Relaxed structures: SrZrO3/SrHf0.75Sn0.25O3 on KTaO3(001)

Each layer is strained to the substrate's lattice, and an alloy is one ordered cell. In a superlattice, the layers' middles were held while the interfaces relaxed.

Bulk SrHf0.75Sn0.25O3, strained in its (001) plane, started from a⁻a⁻c⁺ tilts (SrHf0.75Sn0.25O3), relaxed in r2SCAN:
{"group": "P-1", "cell": {"a": 5.643, "b": 5.643, "c": 8.284, "alpha": 90.01, "beta": 90.06, "gamma": 90.0}, "sites": [["Hf", "1a", 0, 0, 0], ["Hf", "1b", 0, 0, 0.5], ["Hf", "1e", 0.5, 0.5, 0], ["O", "2i", 0.0117, 0.0555, 0.7497], ["O", "2i", 0.1998, 0.6999, 0.9712], ["O", "2i", 0.2102, 0.7077, 0.5298], ["O", "2i", 0.2919, 0.2104, 0.4695], ["O", "2i", 0.3001, 0.1999, 0.0288], ["O", "2i", 0.4885, 0.5565, 0.2503], ["Sn", "1h", 0.5, 0.5, 0.5], ["Sr", "2i", 0.0252, 0.4973, 0.2514], ["Sr", "2i", 0.4756, 0.9962, 0.7489]]}

A superlattice of the two layers (8 Hf, 72 O, 3 Sn, 24 Sr and 13 Zr atoms), relaxed in r2SCAN:
120
Lattice="5.643 0 0 0 5.643 0 -0.0032 -0.0851 50.4196" pbc="T T T"
O 3.885 1.054 0.038
O 4.59 3.885 0.039
O 0.082 -0.001 2.076
Sr 2.803 -0.001 2.093
Sr 0.016 2.817 2.093
O 2.737 2.815 2.095
O 4.526 1.711 4.114
O 3.923 4.52 4.112
O 1.717 1.108 4.224
Sn 2.821 2.814 4.171
O 1.115 3.917 4.222
Hf 5.641 5.635 4.165
O 2.906 2.812 6.249
Sr 5.626 2.81 6.242
Sr 2.838 5.63 6.243
O 5.557 5.628 6.249
O 1.07 1.735 8.282
Hf 2.82 2.807 8.336
O 1.749 4.557 8.285
Hf 5.642 5.628 8.336
O 3.891 1.056 8.386
O 4.571 3.878 8.389
O 0.083 -0.015 10.421
Sr 2.802 -0.017 10.428
Sr 0.015 2.802 10.428
O 2.734 2.801 10.422
O 4.525 1.697 12.45
O 3.922 4.505 12.447
Sn 2.82 2.799 12.503
Hf 5.641 5.621 12.503
O 1.717 1.094 12.559
O 1.114 3.902 12.557
O 2.905 2.798 14.584
Sr 5.625 2.796 14.579
Sr 2.837 5.615 14.579
O 5.556 5.614 14.586
O 1.069 1.72 16.618
O 1.748 4.542 16.621
O 3.89 1.041 16.723
Hf 2.819 2.791 16.672
O 4.57 3.862 16.726
Hf 5.641 5.613 16.673
O 0.082 -0.031 18.759
Sr 2.801 -0.032 18.765
Sr 0.013 2.787 18.765
O 2.733 2.785 18.76
O 4.527 1.683 20.787
Sn 2.819 2.784 20.842
O 3.919 4.492 20.785
Hf 5.64 5.605 20.843
O 1.718 1.075 20.898
O 1.111 3.885 20.897
O 2.905 2.782 22.921
Sr 5.623 2.78 22.921
Sr 2.837 5.599 22.92
O 5.553 5.6 22.93
O 1.041 1.731 24.984
Zr 2.818 2.776 25.032
O 1.772 4.552 24.984
Zr 5.639 5.597 25.04
O 3.863 1 25.089
O 4.594 3.82 25.091
O 2.733 2.772 27.147
Sr 0.015 2.772 27.15
O 0.082 5.594 27.153
Sr 2.798 5.593 27.15
O 4.594 1.724 29.214
O 3.863 4.546 29.213
O 1.774 0.992 29.32
Zr 2.818 2.769 29.265
O 1.041 3.814 29.319
Zr 5.639 5.591 29.268
O 2.902 2.767 31.382
Sr 5.62 2.766 31.382
Sr 2.838 5.587 31.382
O 5.555 5.588 31.383
O 1.042 1.719 33.447
O 1.774 4.54 33.447
Zr 2.818 2.763 33.498
Zr 5.64 5.585 33.498
O 3.863 0.987 33.55
O 4.595 3.808 33.55
Sr 0.016 2.76 35.614
O 2.735 2.76 35.614
O 0.08 5.582 35.614
Sr 2.799 5.582 35.614
O 4.595 1.712 37.677
Zr 2.818 2.757 37.729
O 3.863 4.534 37.677
Zr 5.64 5.578 37.729
O 1.774 0.98 37.78
O 1.042 3.801 37.78
O 2.901 2.753 39.844
Sr 5.62 2.753 39.844
Sr 2.838 5.575 39.844
O 5.557 5.575 39.844
O 1.041 1.705 41.906
O 1.774 4.527 41.907
O 3.863 0.973 42.011
Zr 2.818 2.75 41.959
O 4.595 3.795 42.012
Zr -0.003 5.571 41.96
Sr 2.798 -0.074 44.074
Sr 0.016 2.747 44.074
O 2.733 2.745 44.074
O 0.082 5.568 44.075
O 4.595 1.698 46.137
O 3.863 4.52 46.135
O 1.773 0.966 46.244
Zr 2.819 2.743 46.189
O 1.041 3.788 46.242
Zr 5.639 5.564 46.191
O 2.906 2.742 48.302
Sr 5.62 2.74 48.305
Sr 2.837 5.561 48.305
O 5.553 5.559 48.307
Hf 5.639 -0.083 50.403
O 1.05 1.674 50.352
Zr 2.819 2.739 50.411
O 1.755 4.506 50.354
